Relaxed structures: amorphous La27Ti25Zr25Hf23 oxide

A learned potential made each cell by melting and quenching, and DFT then relaxed it at 0 K.

A cell of the glass, with its volume free (Hf8La10O67Ti9Zr9), relaxed in r2SCAN+rVV10:
103
Lattice="11.0333 0 0 0 11.0333 0 0 0 11.0333" pbc="T T T"
O 7.233 5.793 0.127
O 10.305 6.337 0.09
Zr 5.514 7.072 0.272
Hf 1.146 10.782 0.394
O 5.229 0.237 0.594
O 8.249 9.942 0.61
O 0.703 3.286 0.695
O 4.126 5.437 0.662
O 9.109 4.071 0.855
O 5.892 9.034 1.025
O 0.487 8.959 1.14
Ti 10.124 2.609 1.388
O 3.747 7.907 1.447
O 8.639 1.371 1.491
Hf 4.005 9.911 1.509
O 2.609 0.416 1.699
O 0.177 0.966 1.709
O 3.582 2.867 1.703
Zr 8.619 5.882 1.718
O 6.785 6.956 2.191
La 5.837 1.848 2.297
Ti 3.976 4.721 2.298
O 9.302 7.705 2.308
Zr 7.533 8.983 2.354
Hf 1.787 2.161 2.51
O 5.692 4.248 2.622
Ti 11.014 8.682 2.836
O 7.011 10.881 3.044
O 10.472 5.219 3.13
O 10.305 2.664 3.217
O 2.128 4.348 3.175
O 1.038 7.224 3.363
O 9.362 9.759 3.433
O 4.367 9.918 3.51
Zr 8.992 0.795 3.625
O 8.042 5.301 3.633
O 4.179 6.149 3.583
O 7.876 2.612 3.968
O 0.996 9.703 4.014
Ti 0.955 5.443 4.052
Zr 6.137 6.018 4.098
O 2.09 1.533 4.247
O 6.611 8.425 4.171
Hf 9.401 4.064 4.534
O 5.34 1.347 4.787
La 3.12 8.126 4.77
Zr 5.908 10.297 4.934
O 10.395 0.703 5.049
La 8.732 7.969 5.232
O 5.75 4.29 5.277
O 7.791 0.516 5.372
O 0.398 3.955 5.413
O 9.762 5.937 5.743
Ti 0.55 10.543 5.661
Hf 6.857 2.411 5.81
O 1.467 6.218 5.879
O 7.107 6.505 6.011
La 3.26 1.931 6.066
O 8.393 3.727 6.308
O 4.531 9.679 6.302
O 4.451 6.711 6.361
O 1.722 8.817 6.521
O 7.301 9.407 6.513
O 10.224 9.396 6.483
O 1.699 0.363 6.771
Ti 1.174 4.644 6.962
Zr 4.96 4.908 7.005
O 5.341 2.793 7.2
O 2.967 4.183 7.185
Hf 8.572 10.868 7.221
Hf 8.464 5.533 7.328
Hf 0.284 7.606 7.28
O 7.301 1.391 7.616
O 10.236 0.836 7.69
La 5.897 8.062 7.819
O 9.201 7.41 7.876
O 0.317 5.736 8.154
O 6.533 5.318 8.259
O 3.646 1.214 8.375
La 2.855 10.037 8.352
O 0.704 3.213 8.499
Zr 5.565 1.401 8.786
Ti 0.028 1.593 9.028
O 9.154 4.615 8.976
O 0.763 8.321 9.045
O 5.409 10.296 9.032
O 8.22 10.297 9.127
O 4.316 7.411 9.686
O 1.577 1.023 9.897
O 5.195 2.975 9.985
O 6.896 8.225 10.014
La 7.39 3.803 10.142
La 9.49 8.372 10.091
La 2.914 3.133 10.224
Zr 10.856 4.671 10.167
O 1.785 5.114 10.185
O 7.125 1.101 10.319
O 9.752 2.194 10.261
O 10.451 10.723 10.272
Ti 6.494 10.089 10.511
Ti 8.823 0.514 10.767
O 2.748 9.698 10.783
La 2.173 7.249 10.938

A cell of the glass, with its volume free (Hf8La10O67Ti9Zr9), relaxed in r2SCAN+rVV10:
103
Lattice="11.1365 0 0 0 11.1365 0 0 0 11.1365" pbc="T T T"
Ti 6.225 2.174 0.335
Zr 11.113 5.845 0.324
O 4.086 4.896 0.536
Zr 5.986 8.209 0.529
Zr 3.218 6.842 0.617
La 2.148 10.346 0.746
O 6.092 10.323 0.932
O 9.543 2.245 1.036
O 0.734 3.899 1.028
O 3.83 8.719 1.03
O 9.703 6.895 1.237
O 1.228 7.518 1.286
La 8.472 11.114 1.411
La 7.812 5.149 1.592
O 3.186 3.179 1.998
O 5.269 6.646 1.981
O 3.537 0.508 2.064
O 0.615 0.847 2.132
O 6.377 1.672 2.051
O 7.507 8.495 2.074
Ti 10.873 2.919 2.203
Hf 5.392 11.062 2.62
Zr 4.326 4.851 2.742
O 2.676 6.113 2.706
Hf 9.316 8.025 2.756
O 9.945 9.948 2.886
O 9.898 4.247 2.996
O 1.587 9.454 3.134
Ti 1.516 7.472 3.176
O 6.2 4.235 3.269
Hf 2.866 1.949 3.537
O 8.335 6.419 3.511
Ti 0.307 10.955 3.587
O 10.999 6.962 3.741
O 4.837 9.398 3.683
O 0.937 2.84 3.821
O 7.317 10.887 3.807
La 6.35 7.707 4.216
O 4.323 0.655 4.383
O 10.118 0.99 4.358
O 1.756 0.453 4.63
O 4.769 5.911 4.645
Hf 3.119 9.961 4.598
O 3.837 3.346 4.661
Hf 9.636 5.491 4.761
O 2.643 7.846 4.811
Ti 8.898 10.539 4.836
O 8.705 8.579 4.936
Zr 6.186 4.323 5.347
O 10.793 9.847 5.426
Ti 0.071 2.303 5.478
O 10.082 3.745 5.705
O 7.814 5.338 5.677
La 5.989 0.563 5.992
O 7.233 2.657 5.985
Ti 3.696 6.804 5.956
O 2.476 5.362 6.3
O 10.383 6.565 6.34
O 5.199 7.898 6.271
Ti 10.184 8.419 6.417
O 8.241 10.925 6.391
O 3.435 9.913 6.482
O 1.454 2.563 6.7
Hf 3.334 3.497 6.797
O 10.248 1.662 6.968
O 5.038 4.594 6.999
Ti 8.722 2.955 7.086
O 4.486 1.894 7.167
O 0.571 8.431 7.616
O 3.174 7.418 7.801
O 5.898 10.417 7.89
O 9.192 8.65 8.005
O 2.086 0.214 8.142
La 1.224 5.976 8.13
Hf 2.325 9.369 8.088
O 8.692 4.297 8.322
O 6.305 6.605 8.273
Zr 5.27 8.363 8.396
Zr 0.553 1.433 8.513
O 8.231 1.889 8.478
O 2.987 3.871 8.841
La 8 10.657 8.856
O 10.562 11.018 9.017
La 4.141 0.765 9.084
La 8.355 6.55 9.172
O 3.859 9.633 9.359
O 10.909 2.979 9.517
La 5.271 4.981 9.503
Hf 10.65 9.028 9.562
O 10.744 6.926 9.743
O 6.727 8.784 9.807
O 1.408 9.163 10.026
Zr 9.014 2.958 10.152
O 4.552 7.156 10.217
O 2.05 1.567 10.44
O 1.856 5.613 10.533
O 7.489 1.133 10.683
O 4.617 2.444 10.686
O 7.032 3.702 10.909
O 9.438 4.822 10.899
O 9.361 9.605 10.939
Zr 2.561 3.433 11.038
O 7.042 6.474 11.056

A cell of the glass, with its volume free (Hf8La10O67Ti9Zr9), relaxed in r2SCAN+rVV10:
103
Lattice="11.0616 0 0 0 11.0616 0 0 0 11.0616" pbc="T T T"
O 6.378 9.583 0.097
Zr 7.455 0.2 0.357
O 8.996 9.603 0.41
Ti 3.628 7.069 0.585
O 3.928 9.047 0.688
Ti 2.905 3.55 0.823
La 0.156 6.383 0.765
La 7.099 7.325 0.806
O 1.088 4.008 0.885
La 1.506 10.057 0.945
Hf 0.181 2.136 0.985
Ti 6.087 3.268 1.009
O 8.934 5.599 1.011
O 3.496 5.291 1.247
O 7.449 2.183 1.256
O 4.531 2.359 1.256
O 2.137 1.688 1.366
O 10.651 0.32 1.994
O 2.345 7.822 2.058
O 7.812 10.859 2.231
O 6.185 4.609 2.251
O 4.983 7.063 2.294
O 10.929 8.536 2.277
Ti 9.384 9.563 2.312
O 8.287 8.105 2.735
Ti 3.555 1.574 2.84
O 10.547 2.799 2.774
O 3.367 10.738 2.759
Hf 4.173 8.875 2.852
O 3.149 3.553 3.018
La 8.518 4.304 2.992
Hf 4.25 5.323 3.268
O 5.966 9.304 3.492
Ti 9.977 1.125 3.655
O 5.111 1.746 3.754
O 10.82 6.117 3.768
Zr 1.221 7.682 3.923
O 8.401 1.997 3.997
O 2.504 6.002 4.01
O 9.318 10.359 4.078
La 1.086 3.979 4.219
La 6.781 0.277 4.281
O 1.053 9.81 4.287
O 2.507 1.416 4.448
Zr 7.302 8.016 4.543
O 7.814 5.965 4.653
O 3.253 8.663 4.677
O 4.92 4.644 5.016
Ti 2.548 10.681 4.995
O 9.766 4.15 5.124
O 5.57 7.18 5.231
O 10.66 1.448 5.263
Hf 9.881 6.173 5.701
O 4.328 10.739 5.673
O 0.398 7.622 5.824
La 4.392 2.488 5.926
O 7.068 3.46 5.873
O 8.807 7.998 5.874
Zr 8.829 2.606 6.079
O 6.668 9.534 6.079
La 10.448 9.88 6.096
O 2.232 3.486 6.161
Hf 6.413 5.352 6.191
Zr 4.71 8.761 6.377
O 8.311 0.571 6.452
O 1.829 10.648 6.737
O 0.228 5.203 6.936
O 8.415 5.748 7.256
O 6.004 1.628 7.644
Ti 1.415 4.012 7.632
O 3.53 7.635 7.64
O 6.132 6.943 7.688
O 5.209 4.398 7.841
Zr 6.97 10.905 7.761
O 9.141 2.959 8.036
Ti 7.988 7.486 8.035
O 9.987 8.063 8.135
O 3.426 1.796 8.16
O 5.174 9.797 8.246
O 2.561 5.191 8.323
La 1.091 7.173 8.343
O 10.734 10.859 8.289
O 0.755 2.401 8.406
Zr 1.863 0.616 8.496
O 7.919 9.292 8.547
Zr 4.35 6.148 8.726
Hf 5.071 2.659 9.138
Hf 10.044 1.605 9.175
O 8.404 0.442 9.555
Zr 9.81 9.496 9.568
La 8.804 4.72 9.678
O 8.035 6.975 9.741
O 10.87 5.706 9.758
O 2.759 10.581 9.905
Hf 4.709 10.12 10.14
O 5.624 0.857 10.249
O 3.528 3.527 10.213
O 6.389 3.755 10.31
O 2.556 6.892 10.274
O 0.337 8.601 10.414
O 0.399 0.716 10.495
O 5.131 6.819 10.495
O 9.805 2.772 10.767

A cell of the glass, with its volume free (Hf9La8O66Ti9Zr9), relaxed in r2SCAN+rVV10:
101
Lattice="11.1865 0 0 0 11.1865 0 0 0 11.1865" pbc="T T T"
O 1.512 0.727 0.187
Hf 10.743 0.781 0.289
O 6.543 2.464 0.291
O 10.761 4.99 0.279
O 8.281 9.968 0.458
O 3.673 1.962 0.556
O 9.893 7.326 0.998
O 5.325 11.117 1
Zr 1.799 2.712 1.144
O 3.923 6.271 1.104
O 3.421 9.373 1.157
O 10.968 2.502 1.311
O 7.015 5.661 1.497
Zr 0.467 6.313 1.561
Ti 5.672 6.797 1.598
Zr 9.883 9.253 1.565
Zr 5.358 1.942 1.753
O 1.98 4.594 1.838
O 6.105 8.621 1.889
O 10.317 0.038 2.043
O 0.729 8.509 2.078
O 4.773 3.779 2.403
Hf 4.668 9.89 2.673
Ti 3.539 5.179 2.811
O 4.144 0.59 3.238
O 6.859 1.765 3.169
O 1.715 1.913 3.186
O 9.186 8.859 3.331
O 10.642 5.898 3.356
O 5.063 6.31 3.361
O 2.021 6.579 3.366
La 10.527 1.937 3.623
Ti 1.67 8.566 3.635
La 6.89 4.362 3.941
O 3.565 8.867 3.983
O 6.174 9.994 4.129
Ti 2.554 0.66 4.218
O 1.31 10.447 4.213
Ti 7.115 0.346 4.304
O 7.624 6.499 4.317
Hf 9.443 7.225 4.347
O 3.357 4.434 4.493
O 8.905 0.237 4.636
Ti 0.907 5.712 4.819
O 0.431 8.015 4.837
O 8.872 3.123 4.929
O 0.437 3.962 4.983
La 5.795 7.85 5.206
O 2.846 0.969 5.924
O 6.696 0.969 5.942
O 5.806 4.5 6.033
O 10.601 6.047 6.034
O 9.053 8.311 6.021
La 10.783 9.954 6.109
O 10.744 1.593 6.167
Ti 3.922 4.792 6.187
O 2.141 5.914 6.176
Hf 10.108 4.009 6.422
Zr 8.701 1.349 6.484
O 8.485 5.205 6.684
O 4.389 6.665 6.783
O 3.417 3.532 7.342
O 5.764 8.958 7.254
Zr 9.323 7.003 7.563
O 8.9 10.929 7.57
La 1.575 1.909 7.674
O 8.54 2.871 7.699
Ti 2.626 6.942 7.703
O 1.311 8.221 7.761
La 5.296 0.084 7.892
Zr 6.979 4.495 7.893
O 0.123 3.781 8.05
O 0.667 10.869 8.133
O 7.519 6.562 8.4
O 10.044 8.79 8.494
O 6.04 2.59 8.558
Hf 5.735 7.559 8.741
O 2.368 5.565 8.824
O 5.404 5.389 8.915
O 3.715 7.736 9.024
O 3.476 1.053 9.132
O 10.266 6.138 9.074
Ti 0.666 9.403 9.121
O 7.387 8.762 9.546
Hf 8.835 10.216 9.474
O 6.988 0.149 9.604
La 4.117 3.618 9.661
Zr 0.63 4.985 9.704
Hf 7.586 2.16 9.839
O 7.919 4.147 9.771
O 4.765 9.959 9.879
O 9.357 1.136 10.075
O 2.145 9.558 10.176
O 1.759 3.354 10.343
O 10.652 10.011 10.64
Hf 3.378 11.164 10.844
La 8.567 6 10.859
O 5.557 7.607 10.879
O 1.499 6.803 11.005
Zr 3.213 7.849 10.974
Hf 6.347 9.602 11.141

A cell of the glass, with its volume free (Hf8La10O67Ti9Zr9), relaxed in r2SCAN+rVV10:
103
Lattice="11.1915 0 0 0 11.1915 0 0 0 11.1915" pbc="T T T"
O 2.995 1.199 0.223
O 0.391 1.515 0.175
Zr 5.171 2.718 0.425
O 8.999 4.809 0.392
O 11.068 10.221 0.567
Ti 1.578 11.09 0.559
O 4.256 6.705 0.662
O 7.259 3.056 0.849
O 1.412 3.734 0.842
O 9.976 7.613 0.843
O 8.133 0.235 0.926
O 4.904 9.488 1.217
Hf 5.831 7.59 1.456
O 2.241 9.65 1.489
Zr 0.695 8.182 1.589
O 5.836 1.34 1.904
O 4.354 3.532 1.975
O 0.641 6.106 1.963
O 7.182 6.102 1.971
O 7.415 8.906 2.023
Ti 7.655 1.567 2.096
La 2.962 5.406 2.122
Ti 8.212 4.528 2.165
O 9.637 2.355 2.312
Hf 0.436 2.58 2.311
O 1.395 0.843 2.49
Zr 8.814 7.497 2.455
Hf 3.585 9.246 2.946
O 9.396 5.468 3.143
O 2.304 7.616 3.116
O 7.464 3.313 3.342
O 10.674 8.181 3.339
O 5.046 7.82 3.377
O 1.379 4.046 3.52
O 7.501 0.69 3.712
La 5.242 2.445 3.905
O 4.613 10.796 3.865
O 10.566 10.838 4.157
Ti 0.98 0.351 4.318
La 0.312 6.06 4.31
O 2.229 10.071 4.34
O 8.348 8.047 4.432
La 6.653 9.719 4.432
O 0.313 2.089 4.488
O 3.838 4.565 4.455
O 3.211 1.71 4.951
La 9.089 1.678 4.955
Zr 9.976 9.076 5.093
Hf 2.302 3.436 5.273
Zr 3.528 10.971 5.681
La 4.307 6.538 5.795
O 8.555 10.332 5.787
O 4.506 8.993 5.886
O 6.672 2.708 5.959
O 2.085 6.194 6.134
O 10.601 7.34 6.066
O 1.422 0.298 6.275
O 5.645 0.065 6.384
O 9.185 3.594 6.429
O 0.819 3.805 6.616
O 3.391 3.943 7.006
O 10.739 9.727 6.994
Ti 6.476 1.476 7.248
Ti 7.657 4.176 7.196
O 6.13 5.322 7.197
O 8.295 0.997 7.448
O 7.025 9.213 7.616
Ti 5.193 9.432 7.64
O 3.388 10.567 7.733
Hf 1.795 5.144 7.85
Ti 10.99 7.814 7.802
Hf 8.869 10.238 7.888
O 4.79 1.877 8.094
La 10.718 2.463 8.073
O 4.921 7.721 8.118
Hf 1.232 10.592 8.12
O 1.441 8.585 8.278
O 6.982 3.015 8.448
Zr 4.745 4.023 8.551
O 0.224 6.211 8.573
O 9.368 8.233 8.576
O 8.468 5.041 8.715
O 10.565 0.074 8.917
O 1.787 1.402 8.921
O 3.425 5.617 8.941
La 7.231 7.179 8.881
O 0.925 3.852 9.402
Zr 3.838 0.636 9.493
O 5.052 10.052 9.498
O 8.17 10.476 9.84
O 9.299 2.255 10.034
O 3.655 3.064 10.086
La 3.355 8.034 10.076
O 2.201 10.369 10.093
Hf 7.946 3.716 10.242
O 5.923 4.315 10.314
Ti 1.819 2.631 10.532
O 5.629 0.956 10.575
Zr 9.748 0.333 10.833
O 6.534 8.188 10.776
La 11.09 5.633 10.961
O 1.445 7.4 11.078
Zr 6.478 10.303 11.185

A cell of the glass, with its volume free (Hf8La10O67Ti9Zr9), relaxed in r2SCAN+rVV10:
103
Lattice="11.0785 0 0 0 11.0785 0 0 0 11.0785" pbc="T T T"
Zr 8.022 10.206 0.037
O 9.308 8.454 0.055
O 2.089 1.136 0.433
Ti 6.346 2.37 0.447
O 2.874 3.913 0.425
O 0.167 4.257 0.353
La 2.111 6.307 0.378
O 10.659 1.799 0.639
O 4.839 1.404 0.668
Ti 1.395 2.895 0.781
La 3.283 10.311 0.818
Ti 9.614 3.414 1.026
O 6.395 9.397 1.215
O 9.098 5.341 1.36
O 5.12 6.496 1.358
Zr 10.754 8.982 1.424
O 9.16 10.524 1.706
Zr 6.965 5.547 1.801
O 0.168 7.058 1.834
O 6.695 3.515 1.958
O 2.897 8.029 2.113
O 1.06 10.154 2.411
O 1.277 2.63 2.571
O 9.369 2.87 2.725
O 7.814 7.012 2.945
La 10.605 0.875 3.05
O 3.653 10.697 3.14
Zr 4.088 6.766 3.16
Zr 9.899 6.453 3.251
O 9.739 8.556 3.267
La 7.397 9.565 3.388
O 5.86 1.547 3.671
O 2.737 5.318 3.701
O 5.763 5.261 3.723
O 5.625 7.794 4.027
Hf 2.105 9.486 4.047
Hf 6.587 3.352 4.094
O 8.252 4.778 4.083
O 11.002 4.909 4.126
Zr 1.763 3.616 4.228
Ti 4.531 0.554 4.439
O 3.331 2.268 4.561
O 3.278 7.939 4.707
O 0.712 8.012 4.674
O 9.162 10.62 4.683
O 11.044 2.37 4.931
Ti 9.68 3.681 4.884
Zr 7.089 6.52 4.926
O 5.815 10.352 4.921
O 0.607 10.517 5.004
Ti 10.286 9.132 5.088
O 8.027 2.464 5.311
O 9.213 7.022 5.299
O 3.334 10.305 5.624
Hf 4.833 8.736 5.818
O 5.663 3.475 5.966
O 6.889 8.238 6.029
La 1.995 6.495 6.068
O 2.076 4.096 6.255
Zr 3.62 2.691 6.597
O 9.911 4.198 6.57
La 10.649 0.792 6.725
O 5.132 1.123 6.674
Ti 6.828 1.943 6.735
O 7.33 5.61 6.723
O 4.304 6.866 6.843
O 9.982 9.424 6.893
O 2.282 1.317 6.96
Hf 9.244 6.092 7.239
O 0.153 6.477 7.415
O 8.124 0.739 7.512
O 4.791 9.391 7.738
La 7.596 9.484 7.732
Hf 3.018 10.656 7.721
O 2.321 8.659 7.775
O 7.202 2.845 8.274
La 5.819 4.857 8.355
O 0.957 10.862 8.4
O 3.905 3.421 8.451
O 8.919 7.53 8.644
Ti 3.786 7.588 8.586
La 0.516 4.346 8.713
O 10.229 2.112 8.823
La 0.159 8.588 8.792
O 2.672 6.221 9.046
O 9.332 5.041 9.068
O 5.466 6.93 9.178
Ti 8.472 1.726 9.263
O 3.642 0.419 9.427
O 1.53 2.506 9.708
O 6.928 9.116 9.827
O 9.436 11.013 9.757
Hf 0.411 0.728 10.126
Zr 3.664 2.317 10.188
O 0.19 6.678 10.243
O 5.548 3.471 10.425
O 7.157 0.895 10.489
Hf 9.255 6.456 10.491
O 3.804 8.357 10.476
O 8.328 2.982 10.877
Hf 5.763 7.88 10.935
O 0.752 9.851 10.898
O 7.244 6.414 11.033
